Relaxed surfaces of Er2Mo2C3 (C2/m)

Miller indices refer to the conventional cell with roughly a = 11.6 Å, b = 3.3 Å, c = 5.6 Å, beta = 111.3°. A slab's termination, or an adsorbate's site, needn't be the most stable one. Unless it was free, the lattice is the bulk crystal's, which may come from another functional.

A (20-1) slab (6 C, 4 Er and 4 Mo atoms), relaxed in RPBE:
14
Lattice="3.3455 0 0 1.6727 6.4641 0 0 0 23.8638" pbc="T T F"
Er 3.345 6.353 7.918
C 3.346 4.002 8.477
Mo 3.346 2.113 9.465
C 1.673 6.459 9.54
Mo 1.673 4.37 9.558
C 1.673 2.513 10.658
Er 1.673 0.215 11.436
Er 3.345 3.139 12.428
C 3.345 0.841 13.205
C 1.673 3.359 14.324
Mo 1.673 5.448 14.306
Mo 1.673 1.241 14.399
C 3.345 5.816 15.387
Er 3.346 3.465 15.946

A (20-1) slab with CO added as an adsorbate (13 C, 8 Er, 8 Mo and 1 O atoms), relaxed in RPBE with the first 16 atoms held:
30
Lattice="1.6727 6.4641 0 -6.691 0 0 0 0 23.8638" pbc="T T F"
Er -3.346 6.353 6.668
Er 0 6.353 6.668
C -3.345 4.002 7.227
C 0 4.002 7.227
Mo -3.345 2.113 8.215
Mo 0 2.113 8.215
Mo -5.018 4.37 8.308
Mo -1.673 4.37 8.308
C -5.018 6.459 8.29
C -1.673 6.459 8.29
C -5.018 2.513 9.408
C -1.673 2.513 9.408
Er -5.018 0.215 10.186
Er -1.673 0.215 10.186
Er -3.346 3.139 11.178
Er 0 3.139 11.178
C -3.322 0.756 11.948
C -0.022 0.775 11.949
Mo -5.01 1.333 13.055
Mo -1.681 1.252 13.14
C -4.993 3.43 13.086
C -1.695 3.374 13.14
Mo -4.96 5.501 13.249
Mo -1.728 5.46 13.249
C -0.004 5.804 14.189
C -3.331 6.065 14.547
Er 0.036 3.393 14.748
Er -3.4 3.306 14.835
C -4.968 0.958 15.048
O -4.898 1.719 16.111

A (20-1) slab with CO added as an adsorbate (13 C, 8 Er, 8 Mo and 1 O atoms), relaxed in RPBE with the first 16 atoms held:
30
Lattice="1.6727 6.4641 0 -6.691 0 0 0 0 23.8638" pbc="T T F"
Er -3.346 6.353 6.668
Er 0 6.353 6.668
C -3.345 4.002 7.227
C 0 4.002 7.227
Mo -3.345 2.113 8.215
Mo 0 2.113 8.215
Mo -5.018 4.37 8.308
Mo -1.673 4.37 8.308
C -5.018 6.459 8.29
C -1.673 6.459 8.29
C -5.018 2.513 9.408
C -1.673 2.513 9.408
Er -5.018 0.215 10.186
Er -1.673 0.215 10.186
Er -3.346 3.139 11.178
Er 0 3.139 11.178
C -3.316 0.842 11.953
C -0.034 0.857 11.958
C -5.02 3.437 12.99
Mo -4.996 5.461 13.038
Mo -1.7 5.46 13.017
Mo -1.671 1.279 13.135
C -1.67 3.374 13.068
Mo -5.022 1.316 13.294
C -3.333 5.714 14.134
C -0.011 5.872 14.096
Er -3.361 3.48 14.742
Er 0.014 3.563 14.726
C -5.071 1.747 15.167
O -5.063 2.441 16.24

A (20-1) slab (12 C, 8 Er and 8 Mo atoms), relaxed in RPBE with the first 16 atoms held:
28
Lattice="1.6727 6.4641 0 -6.691 0 0 0 0 23.8638" pbc="T T F"
Er -3.346 6.353 6.668
Er 0 6.353 6.668
C -3.345 4.002 7.227
C 0 4.002 7.227
Mo -3.345 2.113 8.215
Mo 0 2.113 8.215
Mo -5.018 4.37 8.308
Mo -1.673 4.37 8.308
C -5.018 6.459 8.29
C -1.673 6.459 8.29
C -5.018 2.513 9.408
C -1.673 2.513 9.408
Er -5.018 0.215 10.186
Er -1.673 0.215 10.186
Er -3.346 3.139 11.178
Er 0 3.139 11.178
C -3.346 0.841 11.956
C 0 0.841 11.956
Mo -5.018 1.242 13.149
Mo -1.672 1.242 13.148
C -5.018 3.361 13.071
C -1.673 3.361 13.071
Mo -5.019 5.45 13.056
Mo -1.674 5.45 13.056
C -3.344 5.817 14.136
C 0.002 5.816 14.136
Er -3.346 3.463 14.695
Er 0 3.464 14.695
